Relaxed crystal structures

TaMoMn4 (F-43m), relaxed in r2SCAN:
{"group": "F-43m", "cell": {"a": 6.964}, "sites": [["Ta", "4a", 0, 0, 0], ["Mo", "4c", 0.25, 0.25, 0.25], ["Mn", "16e", 0.6251, 0.6251, 0.6251]]}

TaMoFe4 (F-43m), relaxed in r2SCAN:
{"group": "F-43m", "cell": {"a": 6.82}, "sites": [["Ta", "4a", 0, 0, 0], ["Mo", "4c", 0.25, 0.25, 0.25], ["Fe", "16e", 0.6247, 0.6247, 0.6247]]}

TaMoMn2 (Fm-3m), relaxed in r2SCAN:
{"group": "Fm-3m", "cell": {"a": 6.015}, "sites": [["Ta", "4a", 0, 0, 0], ["Mo", "4b", 0.5, 0.5, 0.5], ["Mn", "8c", 0.25, 0.25, 0.25]]}

Ta2MoFe6 (I41/amd), relaxed in r2SCAN:
{"group": "I4_1/amd", "origin": 2, "cell": {"a": 4.838, "c": 20.512}, "sites": [["Mo", "4a", 0, 0.75, 0.125], ["Ta", "8e", 0, 0.25, 0.2048], ["Fe", "8c", 0, 0, 0], ["Fe", "16h", 0, 0.0005, 0.3327]]}

Ta2MoFe6 (R-3m), relaxed in r2SCAN:
{"group": "R-3m", "cell": {"a": 4.847, "c": 35.456}, "sites": [["Ta", "6c", 0, 0, 0.0435], ["Ta", "6c", 0, 0, 0.1817], ["Mo", "6c", 0, 0, 0.264], ["Fe", "3b", 0, 0, 0.5], ["Fe", "6c", 0, 0, 0.3889], ["Fe", "9e", 0.5, 0, 0], ["Fe", "18h", 0.5025, 0.4975, 0.222]]}

Ta2MoFe6 (P63/mmc), relaxed in r2SCAN:
{"group": "P6_3/mmc", "cell": {"a": 4.841, "c": 23.627}, "sites": [["Ta", "4e", 0, 0, 0.1856], ["Ta", "4f", "1/3", "2/3", 0.0243], ["Mo", "4f", "1/3", "2/3", 0.147], ["Fe", "2a", 0, 0, 0], ["Fe", "4f", "1/3", "2/3", 0.6658], ["Fe", "6h", 0.4977, 0.9954, 0.25], ["Fe", "12k", 0.8329, 0.6658, 0.0826]]}

Ta2MoFe6 (P63mc), relaxed in r2SCAN:
{"group": "P6_3mc", "cell": {"a": 4.842, "c": 23.65}, "sites": [["Mo", "2a", 0, 0, 0.1873], ["Mo", "2b", "1/3", "2/3", 0.4793], ["Ta", "2a", 0, 0, 0.31], ["Ta", "2b", "1/3", "2/3", 0.1488], ["Ta", "2b", "1/3", "2/3", 0.0192], ["Ta", "2b", "1/3", "2/3", 0.3563], ["Fe", "2a", 0, 0, -0.0002], ["Fe", "2b", "1/3", "2/3", 0.6669], ["Fe", "2b", "1/3", "2/3", 0.8342], ["Fe", "6c", 0.4977, 0.5023, 0.2508], ["Fe", "6c", 0.8334, 0.1666, 0.0834], ["Fe", "6c", 0.8341, 0.1659, 0.4165]]}

Ta4Mo2Fe7 (R-3m), relaxed in r2SCAN:
{"group": "R-3m", "cell": {"a": 4.874, "c": 26.458}, "sites": [["Fe", "3a", 0, 0, 0], ["Fe", "18h", 0.8345, 0.1655, 0.2583], ["Ta", "6c", 0, 0, 0.1678], ["Ta", "6c", 0, 0, 0.3513], ["Mo", "6c", 0, 0, 0.4553]]}

Ta2MoFe6 (P-6m2), relaxed in r2SCAN:
{"group": "P-6m2", "cell": {"a": 4.844, "c": 23.653}, "sites": [["Ta", "2g", 0, 0, 0.0643], ["Ta", "2h", "1/3", "2/3", 0.2272], ["Ta", "2i", "2/3", "1/3", 0.2735], ["Ta", "2h", "1/3", "2/3", 0.4348], ["Mo", "2h", "1/3", "2/3", 0.1031], ["Mo", "2i", "2/3", "1/3", 0.3967], ["Fe", "2i", "2/3", "1/3", 0.084], ["Fe", "2g", 0, 0, 0.2493], ["Fe", "2g", 0, 0, 0.4163], ["Fe", "3j", 0.4976, 0.5024, 0], ["Fe", "6n", 0.8327, 0.1673, 0.1671], ["Fe", "6n", 0.1691, 0.8309, 0.3325], ["Fe", "3k", 0.8307, 0.1693, 0.5]]}

Ta2MoFe6 (R-3m), relaxed in PBEsol:
{"group": "R-3m", "cell": {"a": 4.69, "c": 34.614}, "sites": [["Ta", "6c", 0, 0, 0.0422], ["Ta", "6c", 0, 0, 0.1823], ["Mo", "6c", 0, 0, 0.2635], ["Fe", "3b", 0, 0, 0.5], ["Fe", "6c", 0, 0, 0.3899], ["Fe", "9e", 0.5, 0, 0], ["Fe", "18h", 0.5042, 0.4958, 0.2222]]}
